Relaxed structures: R-3m RbHoO2(10-11) on P-4m2 Si3Ge(210) [diamond structure (310)]

4 cells of RbHoO2(10-11) on 2 of Si3Ge(210), with [2-31-1] along [1-20]; the film is strained by +4.0% and +1.2% in the plane and −1.3% along its normal. The learned potential PET-MAD placed the film on the substrate, for up to three pairs of terminations. DFT then relaxed up to 6 Å on each side of the interface, with the rest of the substrate held and the rest of the film rigid, and the same atoms of each slab alone.

The interface (26 Ge, 12 H, 28 Ho, 56 O, 28 Rb and 78 Si atoms), relaxed in r2SCAN+rVV10:
228
Lattice="0 8.6493 0 -10.9919 0 0 0 0 60.48" pbc="T T F"
H -8.513 3.709 7.468
H -3.017 3.709 7.468
H -6.966 5.462 7.9
H -1.47 5.462 7.9
H -9.943 2.549 8.438
H -4.447 2.549 8.438
H -10.45 6.645 8.354
H -4.954 6.645 8.354
H -6.067 0.759 8.549
H -0.571 0.759 8.549
Si -7.999 4.6 8.537
Si -2.503 4.6 8.537
H -7.453 8.232 9.239
H -1.957 8.232 9.239
Ge -10.886 1.829 9.392
Ge -5.39 1.829 9.392
Si -9.601 6.06 9.433
Si -4.105 6.06 9.433
Si -6.899 3.449 10.266
Si -1.403 3.449 10.266
Si -8.303 7.753 10.361
Si -2.807 7.753 10.361
Ge -5.496 5.164 11.146
Ge 0 5.164 11.146
Si -9.597 0.883 11.153
Si -4.101 0.883 11.153
Si -8.243 2.6 12.006
Si -2.747 2.6 12.006
Si -6.894 6.901 12.028
Si -1.398 6.901 12.028
Ge -5.507 0.002 12.875
Ge -0.011 0.002 12.875
Si -9.581 4.33 12.879
Si -4.085 4.33 12.879
Si -6.907 1.734 13.741
Si -1.411 1.734 13.741
Si -8.24 6.053 13.754
Si -2.744 6.053 13.754
Ge -5.496 3.46 14.608
Ge 0 3.46 14.608
Si -9.591 7.784 14.608
Si -4.095 7.784 14.608
Si -8.244 0.865 15.473
Si -2.748 0.865 15.473
Si -6.897 5.19 15.473
Si -1.401 5.19 15.473
Si -9.591 2.595 16.338
Si -4.095 2.595 16.338
Ge -5.496 6.919 16.338
Ge 0 6.919 16.338
Si -6.897 0 17.203
Si -1.401 0 17.203
Si -8.244 4.325 17.203
Si -2.748 4.325 17.203
Ge -5.496 1.73 18.068
Ge 0 1.73 18.068
Si -9.591 6.054 18.068
Si -4.095 6.054 18.068
Si -6.897 3.46 18.933
Si -1.401 3.46 18.933
Si -8.244 7.784 18.933
Si -2.748 7.784 18.933
Si -9.591 0.865 19.798
Si -4.095 0.865 19.798
Ge -5.496 5.19 19.798
Ge 0 5.19 19.798
Si -8.244 2.595 20.663
Si -2.748 2.595 20.663
Si -6.897 6.919 20.663
Si -1.401 6.919 20.663
Ge -5.496 0 21.527
Ge 0 0 21.527
Si -9.591 4.325 21.527
Si -4.095 4.325 21.527
Si -6.897 1.73 22.392
Si -1.401 1.73 22.392
Si -8.244 6.054 22.392
Si -2.748 6.054 22.392
Ge -5.496 3.46 23.257
Ge 0 3.46 23.257
Si -9.591 7.784 23.257
Si -4.095 7.784 23.257
Si -8.244 0.865 24.122
Si -2.748 0.865 24.122
Si -6.897 5.19 24.122
Si -1.401 5.19 24.122
Si -9.591 2.595 24.987
Si -4.095 2.595 24.987
Ge -5.496 6.919 24.987
Ge 0 6.919 24.987
Si -2.782 4.369 25.791
Si -1.429 8.633 25.842
Si -6.883 0.003 25.882
Si -8.22 4.311 25.893
Ge -0.007 1.687 26.673
Si -4.137 6.069 26.709
Ge -5.484 1.748 26.783
Si -9.553 6.048 26.75
Si -1.358 3.51 27.412
Si -2.839 7.855 27.567
Si -6.884 3.473 27.683
Si -8.096 7.657 27.657
Si -9.549 0.69 28.345
Ge -10.98 5.128 28.456
Si -4.138 0.96 28.614
Ge -5.439 5.274 28.556
Si -2.688 2.881 29.182
Si -8.349 2.467 29.287
Si -1.717 6.645 29.256
Ge -0.59 0.171 29.565
Si -6.829 6.888 29.561
Si -3.544 5.032 30.068
Si -10.087 3.765 30.294
Ge -5.332 8.529 30.491
Si -0.894 2.25 30.59
Si -7.121 1.516 31.077
Rb -9.599 6.919 31.163
O -3.941 5.117 31.71
Rb -3.972 2.27 31.847
O -6.638 2.845 32.031
O -8.268 0.851 32.096
O -1.212 7.253 32.405
Ho -6.103 4.918 32.896
Ho -3.313 7.09 32.863
Ho -8.875 2.823 33.008
Ho -0.789 0.556 33.082
O -8.132 4.807 33.712
O -5.445 6.827 33.734
O -2.802 0.522 33.782
O -10.879 2.547 33.807
Rb -10.983 5.524 34.029
Rb -5.655 1.047 34.217
Rb -8.194 7.668 34.163
Rb -2.548 3.488 34.336
O -5.497 4.166 34.866
O -2.811 6.37 34.946
O -8.277 2.089 35.027
O -0.051 8.525 35.048
Ho -4.926 6.253 35.812
Ho -10.411 1.934 35.873
Ho -7.679 4.121 35.852
Ho -2.22 8.413 35.88
O -1.617 1.878 36.626
O -9.828 4.053 36.626
O -7.08 6.19 36.609
O -4.364 8.339 36.62
Rb -7.135 0.512 37.286
Rb -4.387 2.674 37.286
Rb -1.639 4.837 37.286
Rb -9.883 6.999 37.286
O -9.91 1.26 37.952
O -7.162 3.423 37.952
O -4.414 5.585 37.952
O -1.666 7.747 37.952
Ho -1.095 1.237 38.74
Ho -9.339 3.399 38.74
Ho -6.591 5.561 38.74
Ho -3.843 7.724 38.74
O -3.27 1.211 39.528
O -0.522 3.374 39.528
O -8.766 5.536 39.528
O -6.018 7.698 39.528
Rb -6.046 1.967 40.197
Rb -3.298 4.129 40.197
Rb -0.55 6.292 40.197
Rb -8.794 8.454 40.197
O -0.577 0.553 40.863
O -8.821 2.716 40.863
O -6.073 4.878 40.863
O -3.325 7.04 40.863
Ho -2.754 0.529 41.651
Ho -0.006 2.692 41.651
Ho -8.25 4.854 41.651
Ho -5.502 7.016 41.651
O -4.929 0.504 42.439
O -2.181 2.666 42.439
O -10.425 4.829 42.439
O -7.677 6.991 42.439
Rb -7.706 1.26 43.108
Rb -4.957 3.422 43.108
Rb -2.209 5.584 43.108
Rb -10.454 7.747 43.108
O -10.48 2.008 43.774
O -7.732 4.17 43.774
O -4.984 6.333 43.774
O -2.236 8.495 43.774
Ho -1.665 1.985 44.562
Ho -9.909 4.147 44.562
Ho -7.161 6.309 44.562
Ho -4.413 8.472 44.562
O -3.84 1.959 45.35
O -1.092 4.121 45.35
O -9.336 6.284 45.35
O -6.588 8.446 45.35
Rb -9.364 0.552 46.019
Rb -6.617 2.715 46.019
Rb -3.869 4.877 46.019
Rb -1.121 7.039 46.019
O -1.16 1.354 46.695
O -9.406 3.518 46.689
O -6.656 5.678 46.695
O -3.91 7.843 46.689
Ho -3.332 1.276 47.479
Ho -0.568 3.448 47.484
Ho -8.828 5.601 47.479
Ho -6.064 7.773 47.484
O -5.536 1.264 48.297
O -2.767 3.404 48.254
O -0.04 5.588 48.297
O -8.262 7.728 48.254
Rb -5.594 4.289 49.236
Rb -0.098 8.614 49.236
Rb -8.343 2.166 49.302
Rb -2.847 6.49 49.302
O -2.875 0.669 49.614
O -0.078 2.84 49.626
O -8.371 4.993 49.614
O -5.574 7.164 49.626
Ho -2.302 2.808 50.284
Ho -7.798 7.133 50.284
Ho -5.109 0.733 50.368
Ho -10.604 5.058 50.368
O -7.156 0.398 51.208
O -4.325 2.653 51.192
O -1.66 4.723 51.208
O -9.821 6.978 51.192
Rb -9.245 0.333 52.888
Rb -3.749 4.658 52.888

The strained slab of R-3m RbHoO2(10-11) alone (28 Ho, 56 O and 28 Rb atoms), relaxed in r2SCAN+rVV10:
112
Lattice="0 8.6493 0 -10.9919 0 0 0 0 35.84" pbc="T T F"
Rb -4.346 2.74 7.047
Rb -9.858 7.119 7.004
O -9.411 0.572 8.527
O -6.557 2.82 8.516
O -3.912 4.887 8.534
O -1.066 7.158 8.502
Ho -8.611 2.486 9.328
Ho -3.116 6.81 9.325
Ho -0.442 0.426 9.409
Ho -5.936 4.745 9.409
O -2.659 0.379 10.029
O -10.845 2.555 10.05
O -8.153 4.701 10.029
O -5.348 6.877 10.046
Rb -5.373 1.051 10.421
Rb -10.867 5.379 10.407
Rb -2.618 3.272 10.475
Rb -8.114 7.594 10.462
O -8.198 1.97 11.369
O -5.475 4.156 11.409
O -2.701 6.295 11.366
O -10.971 8.481 11.407
Ho -10.397 1.953 12.176
Ho -7.665 4.105 12.174
Ho -4.902 6.276 12.175
Ho -2.169 8.429 12.174
O -1.569 1.863 12.936
O -9.811 4.026 12.943
O -7.064 6.188 12.935
O -4.315 8.349 12.942
Rb -7.112 0.518 13.609
Rb -4.364 2.68 13.609
Rb -1.616 4.843 13.609
Rb -9.86 7.005 13.609
O -9.887 1.267 14.275
O -7.139 3.429 14.275
O -4.391 5.591 14.275
O -1.643 7.754 14.275
Ho -1.072 1.243 15.063
Ho -9.316 3.405 15.063
Ho -6.568 5.568 15.063
Ho -3.82 7.73 15.063
O -3.247 1.218 15.851
O -0.499 3.38 15.851
O -8.742 5.542 15.851
O -5.994 7.705 15.851
Rb -6.023 1.973 16.52
Rb -3.275 4.136 16.52
Rb -0.527 6.298 16.52
Rb -8.771 8.46 16.52
O -0.554 0.559 17.186
O -8.798 2.722 17.186
O -6.05 4.884 17.186
O -3.302 7.046 17.186
Ho -2.731 0.536 17.974
Ho -10.975 2.698 17.974
Ho -8.227 4.86 17.974
Ho -5.479 7.023 17.974
O -4.905 0.51 18.762
O -2.158 2.673 18.762
O -10.402 4.835 18.762
O -7.654 6.997 18.762
Rb -7.682 1.266 19.431
Rb -4.934 3.428 19.431
Rb -2.186 5.591 19.431
Rb -10.43 7.753 19.431
O -10.457 2.014 20.097
O -7.709 4.177 20.097
O -4.961 6.339 20.097
O -2.213 8.501 20.097
Ho -1.642 1.991 20.885
Ho -9.886 4.153 20.885
Ho -7.138 6.315 20.885
Ho -4.39 8.478 20.885
O -3.817 1.965 21.673
O -1.069 4.128 21.673
O -9.313 6.29 21.673
O -6.565 8.452 21.673
Rb -9.341 0.559 22.342
Rb -6.593 2.721 22.342
Rb -3.845 4.883 22.342
Rb -1.097 7.046 22.342
O -1.137 1.36 23.018
O -9.383 3.524 23.012
O -6.633 5.685 23.018
O -3.887 7.849 23.012
Ho -3.309 1.283 23.802
Ho -0.545 3.454 23.807
Ho -8.805 5.607 23.802
Ho -6.041 7.779 23.807
O -5.513 1.27 24.62
O -2.743 3.41 24.577
O -0.017 5.595 24.62
O -8.239 7.734 24.577
Rb -8.319 2.172 25.625
Rb -5.571 4.295 25.559
Rb -2.823 6.497 25.625
Rb -0.075 8.62 25.559
O -2.852 0.675 25.937
O -0.055 2.846 25.949
O -8.348 4.999 25.937
O -5.551 7.17 25.949
Ho -2.279 2.814 26.607
Ho -7.775 7.139 26.607
Ho -5.085 0.74 26.691
Ho -10.581 5.064 26.691
O -7.133 0.404 27.531
O -4.302 2.66 27.515
O -1.637 4.729 27.531
O -9.798 6.984 27.515
Rb -9.222 0.339 29.211
Rb -3.726 4.664 29.211
